Relaxed structures: P-6m2 GaSe(0001) on Fm-3m Na2Te(111)

7 cells of GaSe(0001) on 4 of Na2Te(111), with [1-540] along [10-1]; the film is strained by +2.7% and +2.7% in the plane and −1.5% along its normal. The learned potential PET-MAD placed the film on the substrate, for up to three pairs of terminations. DFT then relaxed up to 6 Å on each side of the interface, with the rest of the substrate held and the rest of the film rigid, and the same atoms of each slab alone.

The interface (56 Ga, 40 Na, 56 Se and 20 Te atoms), relaxed in r2SCAN+rVV10:
172
Lattice="10.2155 0 0 -5.1078 8.8469 0 0 0 64" pbc="T T F"
Na 2.556 1.477 7.048
Na 7.664 1.477 7.048
Na 0.002 5.901 7.048
Na 5.11 5.901 7.048
Te 0.004 2.951 7.917
Te 5.112 2.951 7.917
Te -2.55 7.375 7.917
Te 2.558 7.375 7.917
Na 0.007 0.006 9.018
Na 5.115 0.006 9.018
Na -2.547 4.429 9.018
Na 2.561 4.429 9.018
Na -0.004 2.945 11.08
Na 5.103 2.945 11.08
Na -2.558 7.369 11.08
Na 2.549 7.369 11.08
Te 0 0 12.128
Te 5.108 0 12.128
Te -2.554 4.423 12.128
Te 2.554 4.423 12.128
Na 2.554 1.474 13.171
Na 7.662 1.474 13.171
Na 0 5.898 13.171
Na 5.108 5.898 13.171
Na 0 0 15.256
Na 5.108 0 15.256
Na -2.554 4.423 15.256
Na 2.554 4.423 15.256
Te 2.554 1.474 16.299
Te 7.662 1.474 16.299
Te 0 5.898 16.299
Te 5.108 5.898 16.299
Na 0 2.949 17.341
Na 5.108 2.949 17.341
Na -2.554 7.372 17.341
Na 2.554 7.372 17.341
Na 2.554 1.474 19.427
Na 7.662 1.474 19.427
Na 0 5.898 19.427
Na 5.108 5.898 19.427
Te 0 2.949 20.469
Te 5.108 2.949 20.469
Te -2.554 7.372 20.469
Te 2.554 7.372 20.469
Na 0.001 0.001 21.537
Na 5.105 -0.001 21.529
Na -2.55 4.422 21.523
Na 2.554 4.427 21.529
Na 0.01 2.938 23.592
Na 5.108 2.951 23.584
Na -2.566 7.377 23.592
Na 2.562 7.385 23.593
Te 0.003 0.005 24.722
Te 5.093 0.004 24.691
Te -2.546 4.414 24.678
Te 2.563 4.436 24.691
Na 0.004 5.9 25.534
Na 2.556 1.485 25.632
Na 7.653 1.471 25.619
Na 5.114 5.902 25.622
Se 6.114 0.803 28.583
Se -0.481 2.058 28.555
Se 3.181 3.303 28.58
Se 6.811 4.585 28.584
Se 0.255 5.846 28.603
Se 3.913 7.094 28.567
Se -2.654 8.381 28.556
Ga 3.91 1.209 29.697
Ga 7.56 2.483 29.709
Ga 0.988 3.719 29.682
Ga 4.636 4.996 29.71
Ga -1.95 6.273 29.688
Ga 1.732 7.539 29.683
Ga -4.847 8.798 29.664
Ga 3.912 1.205 32.13
Ga 7.559 2.479 32.136
Ga 0.988 3.737 32.123
Ga 4.631 5 32.136
Ga -1.932 6.27 32.126
Ga 1.721 7.529 32.125
Ga -4.849 8.794 32.112
Se 6.097 0.79 33.236
Se -0.47 2.054 33.236
Se 3.179 3.317 33.236
Se 6.827 4.581 33.236
Se 0.26 5.845 33.236
Se 3.908 7.109 33.236
Se -2.659 8.373 33.236
Se 3.907 1.193 36.462
Se 7.555 2.457 36.462
Se 0.988 3.721 36.462
Se 4.636 4.985 36.462
Se -1.931 6.249 36.462
Se 1.718 7.512 36.462
Se -4.849 8.776 36.462
Ga 8.285 0.351 37.576
Ga 1.718 1.614 37.576
Ga 5.366 2.878 37.576
Ga -1.201 4.142 37.576
Ga 2.447 5.406 37.576
Ga 6.096 6.67 37.576
Ga -0.471 7.934 37.576
Ga 8.284 0.351 40.012
Ga 1.717 1.614 40.012
Ga 5.365 2.878 40.012
Ga -1.202 4.142 40.012
Ga 2.447 5.406 40.012
Ga 6.095 6.67 40.012
Ga -0.472 7.934 40.012
Se 3.905 1.193 41.126
Se 7.553 2.457 41.126
Se 0.986 3.721 41.126
Se 4.634 4.985 41.126
Se -1.933 6.249 41.126
Se 1.716 7.512 41.126
Se -4.852 8.776 41.126
Se 6.101 0.789 44.355
Se -0.466 2.053 44.355
Se 3.182 3.317 44.355
Se 6.831 4.581 44.355
Se 0.263 5.845 44.355
Se 3.912 7.108 44.355
Se -2.655 8.372 44.355
Ga 3.911 1.21 45.472
Ga 7.56 2.474 45.472
Ga 0.993 3.738 45.472
Ga 4.641 5.002 45.472
Ga -1.926 6.266 45.472
Ga 1.722 7.53 45.472
Ga -4.845 8.793 45.472
Ga 3.909 1.211 47.908
Ga 7.558 2.475 47.908
Ga 0.991 3.739 47.908
Ga 4.639 5.003 47.908
Ga -1.928 6.266 47.908
Ga 1.72 7.53 47.908
Ga -4.847 8.794 47.908
Se 6.097 0.79 49.025
Se -0.47 2.054 49.025
Se 3.179 3.317 49.025
Se 6.827 4.581 49.025
Se 0.26 5.845 49.025
Se 3.908 7.109 49.025
Se -2.659 8.373 49.025
Se 3.907 1.193 52.252
Se 7.555 2.457 52.252
Se 0.988 3.721 52.252
Se 4.636 4.985 52.252
Se -1.931 6.249 52.252
Se 1.718 7.512 52.252
Se -4.849 8.776 52.252
Ga 8.286 0.351 53.367
Ga 1.718 1.615 53.367
Ga 5.367 2.879 53.367
Ga -1.2 4.143 53.367
Ga 2.448 5.406 53.367
Ga 6.097 6.67 53.367
Ga -0.471 7.934 53.367
Ga 8.286 0.35 55.812
Ga 1.719 1.613 55.812
Ga 5.368 2.877 55.812
Ga -1.2 4.141 55.812
Ga 2.449 5.405 55.812
Ga 6.097 6.669 55.812
Ga -0.47 7.933 55.812
Se 3.908 1.193 56.93
Se 7.556 2.457 56.93
Se 0.989 3.721 56.93
Se 4.637 4.985 56.93
Se -1.93 6.249 56.93
Se 1.719 7.513 56.93
Se -4.848 8.777 56.93

The strained slab of P-6m2 GaSe(0001) alone (56 Ga and 56 Se atoms), relaxed in r2SCAN+rVV10:
112
Lattice="10.2155 0 0 -5.1078 8.8469 0 0 0 43.2" pbc="T T F"
Se 6.096 0.792 7.415
Se -0.471 2.056 7.415
Se 3.176 3.321 7.415
Se 6.827 4.583 7.415
Se 0.258 5.848 7.416
Se 3.908 7.111 7.413
Se -2.661 8.376 7.416
Ga 3.905 1.214 8.532
Ga 7.554 2.476 8.532
Ga 0.986 3.741 8.533
Ga 4.636 5.003 8.532
Ga -1.932 6.269 8.532
Ga 1.718 7.532 8.532
Ga -4.849 8.795 8.531
Ga 3.908 1.211 10.975
Ga 7.556 2.474 10.975
Ga 0.99 3.738 10.976
Ga 4.638 5.002 10.975
Ga -1.928 6.266 10.976
Ga 1.719 7.53 10.976
Ga -4.848 8.793 10.974
Se 6.098 0.79 12.092
Se -0.469 2.054 12.092
Se 3.18 3.318 12.092
Se 6.828 4.582 12.092
Se 0.261 5.846 12.092
Se 3.909 7.11 12.092
Se -2.658 8.373 12.092
Se 3.908 1.194 15.319
Se 7.556 2.458 15.319
Se 0.989 3.722 15.319
Se 4.637 4.986 15.319
Se -1.93 6.25 15.319
Se 1.719 7.513 15.319
Se -4.848 8.777 15.319
Ga 8.286 0.351 16.433
Ga 1.718 1.615 16.433
Ga 5.367 2.879 16.433
Ga -1.2 4.143 16.433
Ga 2.448 5.407 16.433
Ga 6.097 6.671 16.433
Ga -0.471 7.935 16.433
Ga 8.285 0.351 18.869
Ga 1.718 1.615 18.869
Ga 5.366 2.879 18.869
Ga -1.201 4.143 18.869
Ga 2.448 5.407 18.869
Ga 6.096 6.671 18.869
Ga -0.471 7.934 18.869
Se 3.906 1.194 19.983
Se 7.554 2.458 19.983
Se 0.987 3.722 19.983
Se 4.635 4.986 19.983
Se -1.932 6.249 19.983
Se 1.716 7.513 19.983
Se -4.851 8.777 19.983
Se 6.102 0.79 23.212
Se -0.465 2.054 23.212
Se 3.183 3.318 23.212
Se 6.832 4.582 23.212
Se 0.265 5.845 23.212
Se 3.913 7.109 23.212
Se -2.654 8.373 23.212
Ga 3.912 1.211 24.328
Ga 7.561 2.475 24.328
Ga 0.994 3.739 24.328
Ga 4.642 5.003 24.328
Ga -1.925 6.267 24.328
Ga 1.723 7.53 24.328
Ga -4.844 8.794 24.328
Ga 3.91 1.212 26.765
Ga 7.559 2.476 26.765
Ga 0.991 3.74 26.765
Ga 4.64 5.003 26.765
Ga -1.927 6.267 26.765
Ga 1.721 7.531 26.765
Ga -4.846 8.795 26.765
Se 6.098 0.79 27.882
Se -0.469 2.054 27.882
Se 3.18 3.318 27.882
Se 6.828 4.582 27.882
Se 0.261 5.846 27.882
Se 3.909 7.11 27.882
Se -2.658 8.373 27.882
Se 3.908 1.194 31.109
Se 7.556 2.458 31.109
Se 0.989 3.722 31.109
Se 4.637 4.986 31.109
Se -1.93 6.25 31.109
Se 1.719 7.513 31.109
Se -4.848 8.777 31.109
Ga 8.287 0.352 32.224
Ga 1.72 1.616 32.224
Ga 5.368 2.879 32.224
Ga -1.199 4.143 32.224
Ga 2.449 5.407 32.224
Ga 6.098 6.671 32.224
Ga -0.47 7.935 32.224
Ga 8.287 0.35 34.669
Ga 1.72 1.614 34.669
Ga 5.369 2.878 34.669
Ga -1.199 4.142 34.669
Ga 2.45 5.406 34.669
Ga 6.098 6.67 34.669
Ga -0.469 7.934 34.669
Se 3.909 1.194 35.787
Se 7.557 2.458 35.787
Se 0.99 3.722 35.787
Se 4.638 4.986 35.787
Se -1.929 6.25 35.787
Se 1.72 7.513 35.787
Se -4.847 8.777 35.787

The interface (56 Ga, 40 Na, 56 Se and 20 Te atoms), relaxed in r2SCAN+rVV10:
172
Lattice="10.2155 0 0 -5.1078 8.8469 0 0 0 64" pbc="T T F"
Na 2.556 1.477 7.053
Na 7.664 1.477 7.053
Na 0.002 5.901 7.053
Na 5.11 5.901 7.053
Te 0.004 2.951 7.922
Te 5.112 2.951 7.922
Te -2.55 7.375 7.922
Te 2.558 7.375 7.922
Na 0.007 0.006 9.023
Na 5.115 0.006 9.023
Na -2.547 4.429 9.023
Na 2.561 4.429 9.023
Na -0.004 2.945 11.085
Na 5.103 2.945 11.085
Na -2.558 7.369 11.085
Na 2.549 7.369 11.085
Te 0 0 12.133
Te 5.108 0 12.133
Te -2.554 4.423 12.133
Te 2.554 4.423 12.133
Na 2.554 1.474 13.176
Na 7.662 1.474 13.176
Na 0 5.898 13.176
Na 5.108 5.898 13.176
Na 0 0 15.261
Na 5.108 0 15.261
Na -2.554 4.423 15.261
Na 2.554 4.423 15.261
Te 2.554 1.474 16.304
Te 7.662 1.474 16.304
Te 0 5.898 16.304
Te 5.108 5.898 16.304
Na 0 2.949 17.347
Na 5.108 2.949 17.347
Na -2.554 7.372 17.347
Na 2.554 7.372 17.347
Na 2.554 1.474 19.432
Na 7.662 1.474 19.432
Na 0 5.898 19.432
Na 5.108 5.898 19.432
Te 0 2.949 20.474
Te 5.108 2.949 20.474
Te -2.554 7.372 20.474
Te 2.554 7.372 20.474
Na -2.553 4.422 21.535
Na 2.556 4.421 21.534
Na 0.001 8.842 21.536
Na 5.104 8.845 21.529
Na 0.002 2.942 23.593
Na 5.111 2.928 23.596
Na -2.552 7.364 23.593
Na 2.543 7.357 23.596
Te -2.55 4.417 24.697
Te 2.559 4.407 24.695
Te 0.002 8.827 24.71
Te 5.093 8.836 24.681
Na 2.553 1.452 25.617
Na 7.66 1.473 25.605
Na -0.007 5.884 25.623
Na 5.11 5.88 25.559
Se 2.268 7.751 28.543
Se 0.821 0.174 28.582
Se 4.435 1.438 28.568
Se 8.102 2.676 28.582
Se 1.526 3.948 28.573
Se 5.183 5.229 28.593
Se -1.375 6.477 28.57
Ga 8.835 0.572 29.69
Ga 2.261 1.854 29.72
Ga 5.907 3.103 29.681
Ga -0.646 4.372 29.692
Ga 2.975 5.649 29.677
Ga -3.565 6.92 29.69
Ga 0.082 8.173 29.667
Ga 8.833 0.579 32.125
Ga 2.265 1.852 32.141
Ga 5.912 3.114 32.121
Ga -0.66 4.374 32.127
Ga 2.991 5.642 32.118
Ga -3.568 6.903 32.127
Ga 0.077 8.171 32.112
Se 0.805 0.164 33.232
Se 4.454 1.428 33.232
Se 8.102 2.692 33.232
Se 1.535 3.956 33.232
Se 5.183 5.219 33.232
Se -1.384 6.483 33.232
Se 2.265 7.747 33.232
Se 6.65 1.024 36.461
Se 0.083 2.288 36.461
Se 3.731 3.551 36.461
Se 7.38 4.815 36.461
Se 0.813 6.079 36.461
Se 4.461 7.343 36.461
Se -2.106 8.607 36.461
Ga 0.812 0.181 37.578
Ga 4.46 1.445 37.578
Ga 8.109 2.709 37.578
Ga 1.542 3.973 37.578
Ga 5.19 5.237 37.578
Ga -1.377 6.5 37.578
Ga 2.272 7.764 37.578
Ga 0.81 0.182 40.014
Ga 4.458 1.446 40.014
Ga 8.107 2.709 40.014
Ga 1.54 3.973 40.014
Ga 5.188 5.237 40.014
Ga -1.379 6.501 40.014
Ga 2.269 7.765 40.014
Se 6.646 1.024 41.131
Se 0.079 2.288 41.131
Se 3.728 3.552 41.131
Se 7.376 4.816 41.131
Se 0.809 6.08 41.131
Se 4.457 7.343 41.131
Se -2.11 8.607 41.131
Se 0.807 0.164 44.358
Se 4.456 1.428 44.358
Se 8.104 2.692 44.358
Se 1.537 3.956 44.358
Se 5.186 5.219 44.358
Se -1.382 6.483 44.358
Se 2.267 7.747 44.358
Ga 8.834 0.585 45.472
Ga 2.267 1.849 45.472
Ga 5.915 3.113 45.472
Ga -0.652 4.377 45.472
Ga 2.996 5.641 45.472
Ga -3.571 6.905 45.472
Ga 0.078 8.168 45.472
Ga 8.833 0.585 47.907
Ga 2.266 1.849 47.907
Ga 5.915 3.113 47.907
Ga -0.653 4.377 47.907
Ga 2.996 5.641 47.907
Ga -3.571 6.904 47.907
Ga 0.077 8.168 47.907
Se 0.805 0.164 49.022
Se 4.454 1.428 49.022
Se 8.102 2.692 49.022
Se 1.535 3.956 49.022
Se 5.183 5.219 49.022
Se -1.384 6.483 49.022
Se 2.265 7.747 49.022
Se 6.65 1.024 52.251
Se 0.083 2.288 52.251
Se 3.731 3.551 52.251
Se 7.38 4.815 52.251
Se 0.813 6.079 52.251
Se 4.461 7.343 52.251
Se -2.106 8.607 52.251
Ga 0.813 0.182 53.367
Ga 4.462 1.446 53.367
Ga 8.11 2.709 53.367
Ga 1.543 3.973 53.367
Ga 5.192 5.237 53.367
Ga -1.375 6.501 53.367
Ga 2.273 7.765 53.367
Ga 0.814 0.179 55.812
Ga 4.462 1.443 55.812
Ga 8.111 2.707 55.812
Ga 1.544 3.971 55.812
Ga 5.192 5.235 55.812
Ga -1.375 6.499 55.812
Ga 2.273 7.763 55.812
Se 6.651 1.023 56.93
Se 0.084 2.287 56.93
Se 3.732 3.551 56.93
Se 7.381 4.815 56.93
Se 0.813 6.079 56.93
Se 4.462 7.343 56.93
Se -2.105 8.606 56.93

The strained slab of P-6m2 GaSe(0001) alone (56 Ga and 56 Se atoms), relaxed in r2SCAN+rVV10:
112
Lattice="10.2155 0 0 -5.1078 8.8469 0 0 0 43.2" pbc="T T F"
Se 0.805 0.162 7.413
Se 4.454 1.426 7.413
Se 8.102 2.69 7.413
Se 1.535 3.954 7.413
Se 5.183 5.218 7.413
Se -1.384 6.482 7.413
Se 2.264 7.745 7.413
Ga 8.831 0.583 8.53
Ga 2.263 1.847 8.53
Ga 5.912 3.11 8.53
Ga -0.655 4.374 8.53
Ga 2.993 5.638 8.53
Ga -3.574 6.902 8.53
Ga 0.074 8.166 8.53
Ga 8.831 0.581 10.972
Ga 2.264 1.844 10.972
Ga 5.913 3.108 10.972
Ga -0.655 4.372 10.972
Ga 2.994 5.636 10.972
Ga -3.573 6.9 10.972
Ga 0.075 8.164 10.972
Se 0.806 0.161 12.089
Se 4.454 1.425 12.089
Se 8.102 2.688 12.089
Se 1.535 3.952 12.089
Se 5.184 5.216 12.089
Se -1.383 6.48 12.089
Se 2.265 7.744 12.089
Se 6.65 1.02 15.318
Se 0.083 2.284 15.318
Se 3.732 3.548 15.318
Se 7.38 4.812 15.318
Se 0.813 6.076 15.318
Se 4.461 7.34 15.318
Se -2.106 8.604 15.318
Ga 0.812 0.178 16.434
Ga 4.461 1.442 16.434
Ga 8.109 2.706 16.434
Ga 1.542 3.97 16.434
Ga 5.191 5.233 16.434
Ga -1.377 6.497 16.434
Ga 2.272 7.761 16.434
Ga 0.81 0.178 18.871
Ga 4.459 1.442 18.871
Ga 8.107 2.706 18.871
Ga 1.54 3.97 18.871
Ga 5.188 5.234 18.871
Ga -1.379 6.498 18.871
Ga 2.27 7.761 18.871
Se 6.647 1.021 19.988
Se 0.08 2.285 19.988
Se 3.728 3.549 19.988
Se 7.376 4.812 19.988
Se 0.809 6.076 19.988
Se 4.458 7.34 19.988
Se -2.11 8.604 19.988
Se 0.808 0.161 23.215
Se 4.456 1.425 23.215
Se 8.105 2.688 23.215
Se 1.538 3.952 23.215
Se 5.186 5.216 23.215
Se -1.381 6.48 23.215
Se 2.267 7.744 23.215
Ga 8.834 0.582 24.329
Ga 2.267 1.846 24.329
Ga 5.915 3.11 24.329
Ga -0.652 4.374 24.329
Ga 2.997 5.637 24.329
Ga -3.57 6.901 24.329
Ga 0.078 8.165 24.329
Ga 8.834 0.582 26.764
Ga 2.266 1.846 26.764
Ga 5.915 3.11 26.764
Ga -0.652 4.373 26.764
Ga 2.996 5.637 26.764
Ga -3.571 6.901 26.764
Ga 0.077 8.165 26.764
Se 0.806 0.161 27.879
Se 4.454 1.425 27.879
Se 8.102 2.688 27.879
Se 1.535 3.952 27.879
Se 5.184 5.216 27.879
Se -1.383 6.48 27.879
Se 2.265 7.744 27.879
Se 6.65 1.02 31.108
Se 0.083 2.284 31.108
Se 3.732 3.548 31.108
Se 7.38 4.812 31.108
Se 0.813 6.076 31.108
Se 4.461 7.34 31.108
Se -2.106 8.604 31.108
Ga 0.814 0.178 32.223
Ga 4.462 1.442 32.223
Ga 8.111 2.706 32.223
Ga 1.543 3.97 32.223
Ga 5.192 5.234 32.223
Ga -1.375 6.498 32.223
Ga 2.273 7.761 32.223
Ga 0.814 0.176 34.669
Ga 4.463 1.44 34.669
Ga 8.111 2.704 34.669
Ga 1.544 3.968 34.669
Ga 5.192 5.231 34.669
Ga -1.375 6.495 34.669
Ga 2.273 7.759 34.669
Se 6.651 1.02 35.787
Se 0.084 2.284 35.787
Se 3.732 3.548 35.787
Se 7.381 4.811 35.787
Se 0.814 6.075 35.787
Se 4.462 7.339 35.787
Se -2.105 8.603 35.787
